Relaxed structures from a DFT study of CH3Cl adsorbed on Ni-terminated δ-Ni2Si(100) (axes b < a < c)

They can include metastable forms and reference structures, such as a clean host or a free molecule. Learned potentials proposed many of the starting structures, and made any amorphous part.

A slab (CClH3Ni48Si24), relaxed in rev-vdW-DF2 with the first 32 atoms held:
77
Lattice="10.2355 0 0 -0.551 10.2207 0 0 0 25" pbc="T T F"
Ni 0.311 1.679 6
Ni 7.85 4.234 6
Ni 5.154 6.789 6
Ni 2.457 9.344 6
Ni 4.737 0.949 6.646
Ni 2.041 3.504 6.646
Ni 9.58 6.059 6.646
Ni 6.883 8.614 6.646
Si 9.008 0.055 6.872
Si 6.311 2.61 6.872
Si 3.615 5.165 6.872
Si 0.918 7.72 6.872
Si 2.542 1.332 7.232
Si -0.155 3.887 7.232
Si 7.384 6.443 7.232
Si 4.687 8.998 7.232
Ni 8.507 2.226 7.459
Ni 5.81 4.782 7.459
Ni 3.114 7.337 7.459
Ni 0.417 9.892 7.459
Ni 6.777 0.401 8.104
Ni 4.081 2.956 8.104
Ni 1.384 5.511 8.104
Ni 8.923 8.067 8.104
Ni 0.762 2.154 8.508
Ni 8.3 4.709 8.508
Ni 5.604 7.264 8.508
Ni 2.907 9.819 8.508
Ni 9.268 0.329 9.154
Ni 6.571 2.884 9.154
Ni 3.874 5.439 9.154
Ni 1.178 7.994 9.154
Si 4.998 1.221 9.346
Si 2.305 3.775 9.33
Si 9.837 6.337 9.329
Si 7.141 8.89 9.347
Si 8.731 2.464 9.792
Si 6.037 5.02 9.787
Si 3.333 7.569 9.791
Si 0.643 10.13 9.787
Ni 2.777 1.576 9.926
Ni 0.08 4.136 9.902
Ni 7.616 6.691 9.923
Ni 4.918 9.242 9.928
Ni 7.196 0.843 10.539
Ni 4.505 3.393 10.53
Ni 9.335 8.512 10.536
Ni 1.788 5.938 10.591
Ni 0.348 1.715 11.046
Ni 7.886 4.275 11.048
Ni 5.195 6.828 11.041
Ni 2.494 9.386 11.043
Ni 4.718 0.924 11.576
Ni 2.014 3.479 11.555
Ni 9.56 6.035 11.554
Ni 6.86 8.592 11.577
Ni 8.48 2.197 12.222
Si -0.172 3.873 12.21
Ni 5.778 4.75 12.219
Si 3.54 5.091 12.231
Ni 3.095 7.315 12.209
Si 0.852 7.644 12.248
Ni 0.387 9.859 12.217
Si 2.523 1.312 12.255
Si 6.243 2.535 12.291
Si 7.369 6.421 12.251
Si 4.673 8.983 12.26
Si 8.386 10.203 12.29
Ni 6.739 0.36 12.907
Ni 4.037 2.916 12.883
Ni 8.887 8.021 12.89
Ni 1.346 5.471 12.983
H 2.249 3.179 15.188
H 0.45 3.15 15.324
Cl 1.317 5.367 15.25
C 1.374 3.609 15.691
H 1.455 3.557 16.781

A slab (CClH3Ni48Si24), relaxed in rev-vdW-DF2 with the first 32 atoms held:
77
Lattice="10.2355 0 0 -0.551 10.2207 0 0 0 25" pbc="T T F"
Ni 0.311 1.679 6
Ni 7.85 4.234 6
Ni 5.154 6.789 6
Ni 2.457 9.344 6
Ni 4.737 0.949 6.646
Ni 2.041 3.504 6.646
Ni 9.58 6.059 6.646
Ni 6.883 8.614 6.646
Si 9.008 0.055 6.872
Si 6.311 2.61 6.872
Si 3.615 5.165 6.872
Si 0.918 7.72 6.872
Si 2.542 1.332 7.232
Si -0.155 3.887 7.232
Si 7.384 6.443 7.232
Si 4.687 8.998 7.232
Ni 8.507 2.226 7.459
Ni 5.81 4.782 7.459
Ni 3.114 7.337 7.459
Ni 0.417 9.892 7.459
Ni 6.777 0.401 8.104
Ni 4.081 2.956 8.104
Ni 1.384 5.511 8.104
Ni 8.923 8.067 8.104
Ni 0.762 2.154 8.508
Ni 8.3 4.709 8.508
Ni 5.604 7.264 8.508
Ni 2.907 9.819 8.508
Ni 9.268 0.329 9.154
Ni 6.571 2.884 9.154
Ni 3.874 5.439 9.154
Ni 1.178 7.994 9.154
Si 4.995 1.225 9.347
Si 2.302 3.776 9.346
Si 9.844 6.33 9.33
Si 7.14 8.893 9.328
Si 8.733 2.464 9.787
Si 6.034 5.019 9.792
Si 3.34 7.575 9.787
Si 0.637 10.124 9.792
Ni 2.773 1.576 9.928
Ni 0.08 4.131 9.926
Ni 7.619 6.691 9.902
Ni 4.92 9.246 9.922
Ni 7.189 0.846 10.535
Ni 4.499 3.398 10.539
Ni 1.808 5.948 10.53
Ni 9.327 8.493 10.591
Ni 0.348 1.72 11.043
Ni 7.887 4.27 11.046
Ni 5.188 6.83 11.048
Ni 2.498 9.383 11.041
Ni 4.714 0.926 11.577
Ni 2.021 3.479 11.576
Ni 9.553 6.034 11.555
Ni 6.863 8.591 11.554
Ni 8.477 2.194 12.217
Ni 5.783 4.752 12.222
Si 7.366 6.428 12.208
Ni 3.081 7.305 12.219
Si 0.843 7.646 12.233
Ni 0.398 9.869 12.209
Si 8.391 10.199 12.248
Si 2.527 1.317 12.26
Si 6.24 2.537 12.29
Si -0.174 3.867 12.255
Si 3.546 5.09 12.291
Si 4.672 8.976 12.251
Ni 6.741 0.355 12.89
Ni 4.042 2.916 12.907
Ni 1.34 5.471 12.883
Ni 8.884 8.025 12.983
H 9.718 5.71 15.197
Cl 8.841 7.92 15.249
H 7.918 5.725 15.314
C 8.849 6.162 15.69
H 8.919 6.108 16.781

A slab (CClH3Ni48Si24), relaxed in rev-vdW-DF2 with the first 32 atoms held:
77
Lattice="10.2355 0 0 -0.551 10.2207 0 0 0 25" pbc="T T F"
Ni 0.311 1.679 6
Ni 7.85 4.234 6
Ni 5.154 6.789 6
Ni 2.457 9.344 6
Ni 4.737 0.949 6.646
Ni 2.041 3.504 6.646
Ni 9.58 6.059 6.646
Ni 6.883 8.614 6.646
Si 9.008 0.055 6.872
Si 6.311 2.61 6.872
Si 3.615 5.165 6.872
Si 0.918 7.72 6.872
Si 2.542 1.332 7.232
Si -0.155 3.887 7.232
Si 7.384 6.443 7.232
Si 4.687 8.998 7.232
Ni 8.507 2.226 7.459
Ni 5.81 4.782 7.459
Ni 3.114 7.337 7.459
Ni 0.417 9.892 7.459
Ni 6.777 0.401 8.104
Ni 4.081 2.956 8.104
Ni 1.384 5.511 8.104
Ni 8.923 8.067 8.104
Ni 0.762 2.154 8.508
Ni 8.3 4.709 8.508
Ni 5.604 7.264 8.508
Ni 2.907 9.819 8.508
Ni 9.268 0.329 9.154
Ni 6.571 2.884 9.154
Ni 3.874 5.439 9.154
Ni 1.178 7.994 9.154
Si 5.002 1.219 9.33
Si 2.298 3.782 9.328
Si 9.837 6.335 9.347
Si 7.144 8.886 9.346
Si 8.733 2.465 9.787
Si 6.03 5.013 9.792
Si 3.339 7.574 9.787
Si 0.641 10.129 9.792
Ni 2.777 1.58 9.901
Ni 0.077 4.136 9.923
Ni 7.615 6.686 9.928
Ni 4.922 9.241 9.926
Ni 7.201 0.837 10.53
Ni 1.796 5.957 10.536
Ni 9.341 8.508 10.539
Ni 4.484 3.382 10.591
Ni 0.346 1.72 11.048
Ni 7.891 4.273 11.041
Ni 5.19 6.83 11.043
Ni 2.493 9.38 11.046
Ni 4.711 0.923 11.555
Ni 2.021 3.48 11.554
Ni 9.556 6.037 11.577
Ni 6.863 8.59 11.576
Si 2.524 1.318 12.207
Ni 8.474 2.195 12.219
Si 6.236 2.535 12.233
Ni 5.791 4.759 12.21
Si 3.549 5.088 12.249
Ni 3.084 7.303 12.217
Ni 0.389 9.863 12.222
Si -0.171 3.865 12.251
Si 7.37 6.427 12.26
Si 0.847 7.647 12.291
Si 4.668 8.978 12.255
Si 8.388 10.2 12.291
Ni 6.733 0.361 12.883
Ni 1.348 5.466 12.89
Ni 8.885 8.026 12.907
Ni 4.042 2.914 12.983
H 4.852 0.582 15.193
Cl 4.001 2.802 15.249
H 3.051 0.618 15.304
C 3.986 1.042 15.685
H 4.051 0.984 16.776

A slab (CClH3Ni48Si24), relaxed in rev-vdW-DF2 with the first 32 atoms held:
77
Lattice="10.2355 0 0 -0.551 10.2207 0 0 0 25" pbc="T T F"
Ni 0.311 1.679 6
Ni 7.85 4.234 6
Ni 5.154 6.789 6
Ni 2.457 9.344 6
Ni 4.737 0.949 6.646
Ni 2.041 3.504 6.646
Ni 9.58 6.059 6.646
Ni 6.883 8.614 6.646
Si 9.008 0.055 6.872
Si 6.311 2.61 6.872
Si 3.615 5.165 6.872
Si 0.918 7.72 6.872
Si 2.542 1.332 7.232
Si -0.155 3.887 7.232
Si 7.384 6.443 7.232
Si 4.687 8.998 7.232
Ni 8.507 2.226 7.459
Ni 5.81 4.782 7.459
Ni 3.114 7.337 7.459
Ni 0.417 9.892 7.459
Ni 6.777 0.401 8.104
Ni 4.081 2.956 8.104
Ni 1.384 5.511 8.104
Ni 8.923 8.067 8.104
Ni 0.762 2.154 8.508
Ni 8.3 4.709 8.508
Ni 5.604 7.264 8.508
Ni 2.907 9.819 8.508
Ni 9.268 0.329 9.154
Ni 6.571 2.884 9.154
Ni 3.874 5.439 9.154
Ni 1.178 7.994 9.154
Si 5.001 1.22 9.329
Si 2.297 3.782 9.33
Si 9.837 6.334 9.346
Si 7.144 8.887 9.347
Si 8.732 2.465 9.787
Si 6.03 5.013 9.791
Si 3.34 7.576 9.787
Si 0.642 10.129 9.792
Ni 2.777 1.58 9.902
Ni 0.076 4.135 9.926
Ni 7.615 6.686 9.928
Ni 4.923 9.243 9.923
Ni 7.2 0.837 10.536
Ni 1.797 5.958 10.53
Ni 9.341 8.508 10.539
Ni 4.485 3.382 10.591
Ni 0.345 1.717 11.046
Ni 7.89 4.273 11.043
Ni 5.19 6.833 11.041
Ni 2.496 9.382 11.048
Ni 4.715 0.928 11.554
Ni 2.017 3.476 11.555
Ni 9.556 6.038 11.576
Ni 6.862 8.59 11.577
Si 2.529 1.314 12.21
Ni 8.476 2.195 12.217
Si 6.239 2.54 12.248
Ni 5.789 4.762 12.209
Si 3.544 5.087 12.231
Ni 3.084 7.303 12.219
Ni 0.389 9.863 12.222
Si -0.174 3.868 12.255
Si 7.37 6.428 12.26
Si 0.847 7.648 12.291
Si 4.666 8.981 12.251
Si 8.388 10.201 12.29
Ni 6.734 0.363 12.89
Ni 1.347 5.465 12.883
Ni 8.884 8.026 12.907
Ni 4.042 2.917 12.983
Cl 3.941 2.886 15.25
H 1.708 3.702 15.194
H 1.773 1.903 15.324
C 2.184 2.849 15.693
H 2.129 2.925 16.783

A slab (CClH3Ni48Si24), relaxed in rev-vdW-DF2 with the first 32 atoms held:
77
Lattice="10.2355 0 0 -0.551 10.2207 0 0 0 25" pbc="T T F"
Ni 0.311 1.679 6
Ni 7.85 4.234 6
Ni 5.154 6.789 6
Ni 2.457 9.344 6
Ni 4.737 0.949 6.646
Ni 2.041 3.504 6.646
Ni 9.58 6.059 6.646
Ni 6.883 8.614 6.646
Si 9.008 0.055 6.872
Si 6.311 2.61 6.872
Si 3.615 5.165 6.872
Si 0.918 7.72 6.872
Si 2.542 1.332 7.232
Si -0.155 3.887 7.232
Si 7.384 6.443 7.232
Si 4.687 8.998 7.232
Ni 8.507 2.226 7.459
Ni 5.81 4.782 7.459
Ni 3.114 7.337 7.459
Ni 0.417 9.892 7.459
Ni 6.777 0.401 8.104
Ni 4.081 2.956 8.104
Ni 1.384 5.511 8.104
Ni 8.923 8.067 8.104
Ni 0.762 2.154 8.508
Ni 8.3 4.709 8.508
Ni 5.604 7.264 8.508
Ni 2.907 9.819 8.508
Ni 9.268 0.329 9.154
Ni 6.571 2.884 9.154
Ni 3.874 5.439 9.154
Ni 1.178 7.994 9.154
Si 4.994 1.227 9.328
Si 2.299 3.78 9.347
Si 9.841 6.331 9.346
Si 7.147 8.885 9.33
Si 8.726 2.458 9.792
Si 6.036 5.019 9.787
Si 3.338 7.574 9.792
Si 0.643 10.131 9.787
Ni 2.774 1.581 9.922
Ni 0.076 4.131 9.928
Ni 7.619 6.686 9.926
Ni 4.923 9.246 9.901
Ni 4.493 3.401 10.536
Ni 1.802 5.953 10.539
Ni 9.347 8.503 10.53
Ni 7.181 0.827 10.591
Ni 0.352 1.718 11.041
Ni 7.887 4.275 11.043
Ni 5.19 6.825 11.046
Ni 2.491 9.385 11.048
Ni 4.717 0.925 11.554
Ni 2.017 3.482 11.577
Ni 9.56 6.035 11.576
Ni 6.856 8.589 11.555
Ni 8.488 2.204 12.21
Si 6.245 2.533 12.249
Ni 5.78 4.748 12.217
Ni 3.086 7.307 12.223
Si 4.669 8.983 12.206
Ni 0.384 9.86 12.219
Si 8.381 10.201 12.233
Si 2.526 1.31 12.25
Si -0.169 3.872 12.26
Si 3.544 5.092 12.291
Si 7.365 6.423 12.256
Si 0.849 7.645 12.291
Ni 4.045 2.911 12.89
Ni 1.345 5.471 12.907
Ni 8.878 8.027 12.884
Ni 6.738 0.359 12.983
Cl 6.693 0.248 15.249
H 6.906 8.216 15.182
H 5.109 8.323 15.323
C 6.067 8.71 15.687
H 6.147 8.65 16.776
